Relaxed structures from a DFT study of F on O's site in amorphous In-Ga-Zn oxide (In:Ga:Zn = 1:3:2)

They can include metastable forms and reference structures, such as a clean host or a free molecule. Learned potentials proposed many of the starting structures, and made any amorphous part.

A periodic cell (FGa36In12O95Zn24, charge +1), relaxed in r2SCAN:
168
Lattice="12.777 0 0 0 12.777 0 0 0 12.777" pbc="T T T"
O 10.189 9.037 0.057
O 10.542 1.204 0.177
Ga 6.841 2.497 0.291
O 2.771 7.227 0.321
O 0.48 9.505 0.328
O 8.793 11.291 0.354
O 0.574 12.676 0.41
Ga 2.445 5.25 0.757
O 5.149 8.429 0.784
O 1.435 3.096 1.034
O 3.11 10.177 1.004
O 3.631 0.961 1.053
Zn 1.258 11.014 1.213
O 9.763 6.317 1.304
O 5.778 11.489 1.267
Ga 7.434 12.222 1.25
Zn 8.233 5.109 1.395
Zn 1.694 1.092 1.462
In 11.749 5.801 1.498
O 6.59 6.019 1.644
Ga 6.789 7.866 1.588
Ga 3.483 8.505 1.657
O 3.822 4.662 1.79
Zn 11.454 0.554 1.864
Zn 4.211 2.731 1.912
O 1.034 5.692 1.916
In 9.768 9.951 1.934
O 6.193 2.527 2.013
O 11.34 11.411 2.198
In 4.003 11.921 2.285
O 8.042 8.932 2.547
Ga 0.473 3.374 2.618
O 11.505 3.992 2.644
O 8.597 3.794 2.733
O 0.254 1.514 2.82
O 1.921 12.07 2.834
O 8.056 11.911 2.936
In 4.986 5.886 3.088
O 3.293 7.441 3.113
O 10.161 1.232 3.186
O 11.227 8.997 3.237
Ga 10.115 3.003 3.364
Ga 7.033 3.199 3.513
O 6.014 7.786 3.54
O 3.743 10.236 3.632
O 3.41 2.345 3.683
Ga 11.834 10.676 3.812
O 5.206 12.716 3.824
In 1.53 6.358 3.946
O 12.123 6.438 3.995
Ga 6.674 11.731 4.143
O 1.112 4.097 4.183
Zn 9.308 0.004 4.325
O 5.975 4.483 4.286
Zn 1.01 0.759 4.377
Ga 7.533 8.616 4.409
Zn 4.539 8.727 4.394
Ga 2.349 11.04 4.503
Ga 2.873 3.728 4.714
Ga 10.841 7.882 4.672
O 0.623 10.393 4.688
O 7.72 2.27 4.932
O 3.462 5.459 4.893
Zn 4.206 1.117 4.974
O 9.242 8.96 5.032
O 10.662 11.512 5.037
O 6.552 10.135 5.101
O 10.354 3.531 5.156
Ga 11.465 5.08 5.152
O 2.502 0.022 5.406
O 10.075 6.314 5.363
O 7.689 12.454 5.559
O 1.548 7.318 5.804
O 12.604 1.31 5.882
O 7.301 7.377 5.995
Ga 8.807 3.213 6.14
Zn 6.206 4.94 6.092
O 4.492 8.158 6.207
Zn 0.758 9.042 6.16
Ga 10.095 10.196 6.224
O 11.461 8.812 6.293
O 2.704 10.442 6.317
O 5.257 1.984 6.353
O 2.447 3.125 6.404
Ga 6.908 1.145 6.515
Ga 0.606 2.88 6.559
O 12.477 4.515 6.604
O 8.043 4.77 6.712
Ga 8.8 6.467 6.654
In 3.207 6.493 6.844
Ga 6.99 10.957 6.848
Ga 6.038 7.84 7.239
Ga 2.409 12.113 7.219
Ga 11.892 0.293 7.277
O 8.333 1.955 7.402
O 8.678 10.459 7.404
O 5.253 5.85 7.507
Ga 3.836 9.543 7.494
Zn 3.888 2.571 7.618
O 6.335 12.48 7.725
O 5.792 9.751 7.793
O 11.136 11.382 7.775
O 0.723 12.315 8.009
O 9.597 7.133 8.12
O 0.753 9.249 8.12
O 3.151 0.805 8.194
Zn 11.292 8.041 8.184
Zn 0.342 5.095 8.327
O 10.877 1.311 8.431
O 0.541 2.527 8.36
O 3.188 8.09 8.407
O 2.136 5.768 8.606
O 3.427 11.034 8.666
Ga 12.648 10.701 8.801
Zn 4.745 12.505 8.785
O 6.529 7.593 9.031
Zn 8.979 1.512 9.145
Ga 1.472 7.703 9.053
O 4.371 3.548 9.245
O 12.507 6.845 9.156
Zn 1.603 1.232 9.281
Ga 5.849 5.859 9.342
In 9.546 10.835 9.288
Ga 11.711 2.573 9.466
Zn 8.485 7.301 9.683
O 11.272 9.555 9.653
O 7.532 5.305 9.806
Zn 6.257 9.461 9.793
O 12.461 4.212 10.009
Zn 3.13 4.931 10.115
O 8.382 9.312 10.1
O 7.28 2.401 10.151
Ga 5.467 2.584 10.31
O 9.936 3.026 10.343
O 8.83 12.634 10.309
O 5.163 0.711 10.406
In 2.647 10.337 10.499
O 0.681 11.246 10.476
Ga 8.273 3.901 10.613
O 4.679 5.93 10.724
O 1.56 8.499 10.744
O 0.004 1.561 10.774
Zn 6.932 0.004 10.89
In 11.602 5.865 10.898
O 4.441 9.163 10.863
F 2.598 1.787 11.105
O 9.685 6.529 11.077
O 6.546 10.903 11.208
O 11.072 11.702 11.45
Ga 12.672 12.638 11.527
In 11.768 9.696 11.688
O 3.507 11.835 11.72
O 2.055 4.841 11.757
Zn 4.448 7.45 11.795
In 0.623 3.337 11.887
Zn 8.092 9.815 11.948
Ga 3.995 0.83 11.984
Ga 9.6 12.675 12.09
O 5.192 2.546 12.172
Zn 10.192 3.006 12.45
O 8.21 3.715 12.549
O 12.381 6.988 12.473
Ga 1.179 7.915 12.456
In 4.944 10.405 12.485
O 11.607 4.319 12.582
O 7.56 0.793 12.746
Ga 9.368 7.388 12.655
O 7.649 8.05 12.674

A periodic cell (FGa36In12O95Zn24, charge +1), relaxed in HSE06:
168
Lattice="12.777 0 0 0 12.777 0 0 0 12.777" pbc="T T T"
O 10.213 9.032 0.078
O 10.511 1.196 0.199
Ga 6.83 2.489 0.298
O 2.763 7.222 0.296
O 0.477 9.501 0.297
O 8.793 11.285 0.35
O 0.59 12.661 0.411
Ga 2.436 5.255 0.756
O 5.157 8.412 0.766
O 1.407 3.08 1.048
O 3.123 10.146 1.008
O 3.636 0.947 1.054
Zn 1.288 11 1.187
Ga 7.426 12.203 1.245
O 9.789 6.3 1.284
O 5.773 11.468 1.257
Zn 8.242 5.109 1.395
Zn 1.695 1.069 1.485
In 11.762 5.761 1.46
O 6.602 6.029 1.642
Ga 6.797 7.869 1.581
Ga 3.491 8.47 1.627
O 3.822 4.67 1.771
Zn 11.421 0.549 1.886
Zn 4.208 2.73 1.911
O 1.032 5.723 1.908
In 9.768 9.935 1.935
O 6.193 2.56 2.019
O 11.301 11.403 2.218
In 4.009 11.896 2.281
O 8.043 8.936 2.546
Ga 0.459 3.34 2.632
O 11.504 3.974 2.622
O 8.597 3.807 2.747
O 0.248 1.489 2.842
O 1.943 12.057 2.812
O 8.038 11.921 2.931
In 4.991 5.884 3.056
O 3.305 7.419 3.089
O 10.158 1.25 3.217
O 11.211 8.988 3.246
Ga 10.109 3.019 3.379
Ga 7.027 3.228 3.521
O 6.013 7.788 3.531
O 3.738 10.234 3.644
O 3.418 2.369 3.687
Ga 11.817 10.661 3.817
O 5.196 12.696 3.812
In 1.529 6.348 3.943
O 12.136 6.425 4.033
Ga 6.671 11.737 4.144
O 1.109 4.102 4.166
O 5.984 4.531 4.28
Zn 9.305 12.77 4.319
Zn 0.97 0.752 4.418
Ga 7.52 8.612 4.4
Zn 4.513 8.701 4.376
Ga 2.344 11.044 4.491
Ga 2.856 3.733 4.722
Ga 10.855 7.861 4.674
O 0.615 10.412 4.677
Zn 4.196 1.108 4.949
O 7.703 2.308 4.944
O 3.439 5.459 4.906
O 9.227 8.901 5.043
O 10.633 11.479 5.032
O 6.58 10.144 5.103
O 10.352 3.544 5.165
Ga 11.475 5.078 5.184
O 2.483 0.015 5.396
O 10.092 6.31 5.387
O 7.678 12.47 5.552
O 1.569 7.341 5.775
O 12.586 1.315 5.921
O 7.279 7.347 5.995
Ga 8.799 3.231 6.148
Zn 6.261 5.065 6.061
Zn 0.76 9.053 6.15
O 4.494 8.169 6.203
Ga 10.068 10.16 6.198
O 5.246 1.934 6.347
O 11.456 8.819 6.279
O 2.692 10.449 6.314
O 2.432 3.104 6.399
Ga 6.91 1.15 6.518
Ga 0.604 2.869 6.6
O 12.487 4.502 6.623
O 8.067 4.795 6.73
Ga 8.815 6.494 6.66
In 3.205 6.513 6.835
Ga 6.998 10.964 6.844
Ga 6.032 7.854 7.242
Ga 2.404 12.112 7.209
Ga 11.892 0.306 7.323
O 8.334 1.963 7.399
O 8.687 10.47 7.394
O 5.253 5.881 7.512
Ga 3.833 9.552 7.479
Zn 3.895 2.558 7.6
O 6.357 12.475 7.733
O 5.792 9.757 7.782
O 11.141 11.405 7.809
O 0.731 12.32 8.013
O 9.601 7.186 8.111
O 0.719 9.247 8.116
O 3.16 0.788 8.175
Zn 11.313 8.067 8.191
Zn 0.349 5.109 8.339
O 0.546 2.511 8.394
O 3.172 8.105 8.38
O 10.876 1.334 8.454
O 2.143 5.785 8.597
O 3.43 11.03 8.659
Ga 12.651 10.714 8.813
Zn 4.752 12.505 8.773
O 6.546 7.611 9.026
Ga 1.472 7.714 9.046
Zn 8.974 1.526 9.151
O 4.352 3.509 9.248
O 12.513 6.853 9.161
Zn 1.625 1.216 9.28
Ga 5.869 5.883 9.335
In 9.553 10.846 9.271
Ga 11.714 2.577 9.495
Zn 8.502 7.327 9.682
O 11.278 9.581 9.676
O 7.536 5.317 9.821
Zn 6.257 9.473 9.785
O 12.45 4.222 10.007
O 7.265 2.411 10.144
Zn 3.139 4.918 10.103
O 8.396 9.343 10.095
Ga 5.455 2.562 10.313
O 8.84 12.627 10.316
O 5.167 0.691 10.413
O 9.92 3.039 10.352
In 2.658 10.344 10.486
O 0.704 11.275 10.466
Ga 8.253 3.9 10.62
O 4.683 5.93 10.697
O 1.585 8.508 10.73
O 12.762 1.584 10.817
In 11.602 5.87 10.887
O 4.44 9.167 10.857
Zn 6.938 12.767 10.907
F 2.596 1.729 11.092
O 9.71 6.561 11.072
O 6.538 10.89 11.218
O 11.094 11.717 11.465
Ga 12.692 12.647 11.534
In 11.752 9.724 11.699
O 3.513 11.812 11.728
O 2.069 4.803 11.763
Zn 4.437 7.447 11.768
In 0.614 3.343 11.906
Zn 8.089 9.815 11.942
Ga 3.997 0.807 11.991
Ga 9.608 12.662 12.093
O 5.189 2.524 12.17
Zn 10.179 2.992 12.439
Ga 1.175 7.918 12.429
O 8.193 3.705 12.55
O 12.405 6.956 12.456
In 4.94 10.388 12.483
O 11.601 4.308 12.566
Ga 9.39 7.392 12.658
O 7.677 8.055 12.683
O 7.536 0.783 12.759

A periodic cell (FGa36In12O95Zn24, charge -1), relaxed in r2SCAN:
168
Lattice="12.777 0 0 0 12.777 0 0 0 12.777" pbc="T T T"
O 7.531 0.823 0.029
O 10.207 9.068 0.046
O 10.476 1.167 0.275
Ga 6.888 2.556 0.327
O 0.594 9.426 0.301
O 2.835 7.287 0.361
O 8.802 11.284 0.358
O 0.657 12.614 0.391
Ga 2.396 5.332 0.848
O 5.19 8.419 0.802
O 3.595 0.945 0.856
O 1.452 3.235 1
O 3.195 10.218 1.129
Zn 1.359 10.973 1.16
O 9.757 6.354 1.303
O 5.827 11.431 1.316
Ga 7.453 12.235 1.261
Zn 1.719 1.116 1.408
Zn 8.255 5.104 1.359
In 11.731 5.801 1.389
Ga 6.819 7.864 1.627
Zn 4.221 2.744 1.733
O 6.616 6.014 1.679
Ga 3.518 8.511 1.666
O 3.789 4.701 1.821
Zn 11.459 0.532 1.883
O 0.976 5.949 1.911
In 9.79 9.937 1.941
O 6.186 2.499 2.033
O 11.356 11.393 2.22
In 4.054 12.006 2.279
Ga 0.454 3.36 2.588
O 11.499 3.991 2.554
O 8.078 8.921 2.585
O 8.597 3.799 2.731
O 0.3 1.515 2.76
O 8.099 11.92 2.945
O 1.971 12.118 2.873
In 5.008 5.884 3.14
O 3.313 7.504 3.161
O 10.243 1.249 3.255
O 11.249 8.97 3.272
Ga 10.124 3.025 3.35
Ga 7.035 3.182 3.507
O 3.407 2.355 3.611
O 6.041 7.789 3.561
O 3.885 10.368 3.722
O 5.292 0.05 3.815
Ga 11.871 10.65 3.826
In 1.518 6.413 3.957
O 1.124 4.152 4.092
O 12.135 6.437 4.14
Ga 6.7 11.75 4.142
Zn 9.347 0.004 4.341
Zn 1.097 0.757 4.335
O 5.952 4.425 4.288
Ga 7.56 8.623 4.45
Zn 4.573 8.768 4.391
Ga 2.419 11.083 4.53
Ga 2.852 3.735 4.651
Ga 10.847 7.872 4.738
O 0.689 10.375 4.658
O 7.78 2.244 4.906
O 3.438 5.466 4.854
Zn 4.26 1.215 4.956
O 10.373 3.543 5.149
O 9.275 8.995 5.051
O 6.565 10.154 5.099
O 10.717 11.515 5.053
Ga 11.492 5.068 5.246
O 2.606 0.069 5.433
O 10.082 6.295 5.459
O 7.734 12.448 5.563
O 1.552 7.331 5.838
O 12.695 1.282 5.866
O 7.34 7.432 6.018
Ga 8.842 3.183 6.141
Zn 6.041 4.42 6.197
O 4.51 8.142 6.198
Zn 0.799 9.085 6.173
O 5.389 2.226 6.293
O 11.466 8.818 6.344
Ga 10.119 10.231 6.262
O 2.732 10.45 6.327
O 2.514 3.153 6.394
Ga 6.945 1.143 6.492
O 12.528 4.379 6.635
Ga 0.719 2.76 6.694
O 7.959 4.689 6.68
Ga 8.72 6.38 6.667
In 3.224 6.494 6.816
Ga 6.968 10.925 6.857
Ga 6.018 7.69 7.248
Ga 11.978 0.26 7.283
Ga 2.471 12.153 7.254
O 8.362 1.928 7.411
O 5.205 5.745 7.398
O 8.663 10.466 7.416
Ga 3.897 9.552 7.468
Zn 3.984 2.637 7.648
O 6.238 12.492 7.617
O 5.835 9.681 7.809
O 11.099 11.366 7.802
O 0.732 12.126 7.86
O 0.769 9.222 8.123
O 3.259 0.871 8.158
O 9.524 7.005 8.161
Zn 11.168 8.004 8.187
Zn 0.299 5.127 8.288
O 10.909 1.293 8.383
O 0.64 2.23 8.446
O 3.196 8.14 8.416
O 2.093 5.817 8.574
O 3.505 11.06 8.653
Ga 12.625 10.656 8.776
Zn 4.79 12.557 8.888
O 6.439 7.375 9.026
Ga 1.44 7.672 8.984
O 4.867 3.636 9.096
O 12.442 6.835 9.101
Zn 9.033 1.436 9.153
Ga 5.725 5.514 9.284
In 9.506 10.756 9.319
Ga 11.785 2.471 9.484
Zn 1.984 1.391 9.63
Zn 8.342 7.124 9.694
O 11.237 9.504 9.66
O 7.462 5.132 9.84
Zn 6.256 9.335 9.792
O 12.417 4.198 9.899
O 8.3 9.221 10.093
O 7.317 2.182 10.238
O 9.951 2.95 10.34
Zn 2.908 5.192 10.273
O 8.879 12.561 10.343
F 2.389 3.262 10.419
In 2.68 10.126 10.363
O 0.689 11.13 10.438
Ga 5.489 2.592 10.457
O 5.043 0.754 10.564
Ga 8.264 3.753 10.64
O 4.602 5.892 10.707
O 1.579 8.351 10.714
In 11.537 5.851 10.824
O 4.543 9.079 10.874
Zn 6.923 0.097 10.993
O 12.638 1.629 10.976
O 9.624 6.508 11.078
O 6.548 10.959 11.196
O 11.184 11.68 11.502
Ga 0.034 12.611 11.469
Ga 3.328 0.599 11.656
In 11.85 9.649 11.693
O 3.417 11.546 11.672
In 0.665 3.467 11.816
Zn 4.551 7.388 11.836
O 1.737 5.301 11.885
Zn 8.053 9.836 11.933
Ga 9.692 12.61 12.093
O 5.38 3.042 12.213
Zn 10.268 2.94 12.415
O 12.249 7.082 12.377
Ga 1.188 7.759 12.429
O 11.596 4.355 12.509
In 4.976 10.395 12.487
O 8.329 3.699 12.577
Ga 9.384 7.424 12.634
O 7.663 8.075 12.706

A periodic cell (FGa36In12O95Zn24, charge -1), relaxed in HSE06:
168
Lattice="12.777 0 0 0 12.777 0 0 0 12.777" pbc="T T T"
O 7.483 0.814 0.045
O 10.245 9.066 0.056
O 10.433 1.163 0.302
Ga 6.871 2.554 0.333
O 2.807 7.286 0.348
O 0.56 9.439 0.287
O 8.805 11.284 0.356
O 0.675 12.606 0.378
Ga 2.394 5.348 0.841
O 5.195 8.395 0.782
O 3.598 0.924 0.853
O 1.435 3.181 1.017
O 3.192 10.181 1.088
Zn 1.36 10.965 1.152
O 9.792 6.34 1.289
O 5.824 11.383 1.294
Ga 7.436 12.213 1.252
Zn 1.715 1.085 1.437
Zn 8.274 5.105 1.366
In 11.751 5.755 1.378
Ga 6.833 7.874 1.61
Zn 4.208 2.73 1.743
O 6.634 6.031 1.659
Ga 3.529 8.492 1.65
O 3.794 4.702 1.785
Zn 11.416 0.531 1.909
O 0.981 5.906 1.931
In 9.789 9.923 1.929
O 6.182 2.548 2.045
O 11.326 11.382 2.228
In 4.043 11.944 2.234
Ga 0.459 3.333 2.604
O 11.506 3.973 2.569
O 8.08 8.927 2.585
O 0.281 1.488 2.788
O 8.603 3.819 2.759
O 1.981 12.085 2.828
O 8.07 11.923 2.938
In 5.002 5.888 3.06
O 3.335 7.452 3.123
O 10.223 1.26 3.288
O 11.215 8.959 3.28
Ga 10.12 3.034 3.38
Ga 7.034 3.208 3.522
O 6.043 7.784 3.548
O 3.419 2.375 3.612
O 3.828 10.301 3.684
Ga 11.842 10.632 3.825
O 5.252 12.744 3.76
In 1.529 6.373 3.963
O 1.132 4.126 4.104
Ga 6.683 11.729 4.133
O 12.158 6.417 4.166
O 5.982 4.51 4.266
Zn 9.318 12.769 4.336
Zn 1.019 0.75 4.38
Ga 7.543 8.601 4.441
Zn 4.551 8.729 4.384
Ga 2.397 11.071 4.497
O 0.664 10.391 4.647
Ga 2.858 3.722 4.684
Ga 10.868 7.845 4.736
Zn 4.222 1.137 4.896
O 7.758 2.285 4.924
O 3.43 5.457 4.878
O 10.652 11.46 5.024
O 9.244 8.889 5.098
O 6.584 10.142 5.107
O 10.365 3.549 5.173
Ga 11.508 5.05 5.264
O 2.543 0.042 5.397
O 10.12 6.287 5.481
O 7.692 12.45 5.554
O 1.58 7.358 5.796
O 12.661 1.297 5.911
O 7.28 7.337 6.016
Zn 6.225 4.957 6.061
Ga 8.816 3.2 6.157
O 4.513 8.161 6.205
Zn 0.795 9.091 6.159
Ga 10.097 10.187 6.238
O 5.313 1.974 6.26
O 11.466 8.824 6.323
O 2.731 10.462 6.31
O 2.51 3.136 6.414
Ga 6.928 1.124 6.514
Ga 0.722 2.76 6.725
O 12.544 4.379 6.654
O 8.041 4.752 6.723
Ga 8.782 6.457 6.686
In 3.213 6.525 6.814
Ga 6.986 10.93 6.861
Ga 2.462 12.154 7.232
Ga 6.016 7.748 7.291
Ga 11.988 0.302 7.359
O 8.341 1.938 7.409
O 5.195 5.831 7.432
O 8.678 10.455 7.405
Ga 3.884 9.564 7.454
Zn 4.055 2.617 7.599
O 6.331 12.459 7.713
O 5.835 9.685 7.804
O 11.104 11.393 7.82
O 0.737 12.121 7.858
O 3.255 0.854 8.135
O 0.715 9.2 8.115
O 9.542 7.116 8.167
Zn 11.223 8.048 8.214
Zn 0.3 5.142 8.306
O 10.881 1.308 8.429
O 3.173 8.161 8.395
O 0.598 2.175 8.456
O 2.095 5.841 8.566
O 3.5 11.053 8.64
Ga 12.627 10.67 8.774
Zn 4.79 12.559 8.863
Ga 1.44 7.683 8.995
O 4.895 3.637 9.076
O 12.451 6.838 9.137
O 6.47 7.401 9.052
Zn 9.002 1.457 9.164
Ga 5.747 5.523 9.292
In 9.516 10.787 9.295
Ga 11.764 2.483 9.52
Zn 2 1.371 9.603
Zn 8.371 7.156 9.709
O 11.242 9.545 9.679
Zn 6.272 9.358 9.796
O 12.42 4.198 9.903
O 7.474 5.149 9.859
O 8.328 9.265 10.091
O 7.325 2.196 10.247
Zn 2.918 5.159 10.253
Ga 5.494 2.591 10.443
O 9.941 2.98 10.359
F 2.381 3.245 10.367
In 2.687 10.15 10.358
O 0.698 11.149 10.429
O 8.879 12.558 10.355
O 5.043 0.759 10.548
Ga 8.255 3.767 10.664
O 4.598 5.894 10.684
O 1.598 8.378 10.712
In 11.56 5.836 10.847
O 4.534 9.082 10.859
Zn 6.912 0.09 10.999
O 12.601 1.651 11.015
O 9.664 6.526 11.08
O 6.542 10.948 11.197
O 11.203 11.72 11.505
Ga 0.062 12.635 11.466
Ga 3.333 0.597 11.665
In 11.838 9.715 11.691
O 3.437 11.545 11.665
In 0.686 3.439 11.833
Zn 4.532 7.389 11.807
O 1.77 5.236 11.886
Zn 8.062 9.847 11.926
Ga 9.695 12.608 12.094
O 5.384 3.041 12.195
Zn 10.266 2.93 12.413
O 12.29 7.029 12.401
Ga 1.176 7.8 12.42
O 11.616 4.328 12.511
In 4.974 10.374 12.467
O 8.318 3.692 12.592
Ga 9.421 7.428 12.639
O 7.706 8.089 12.713
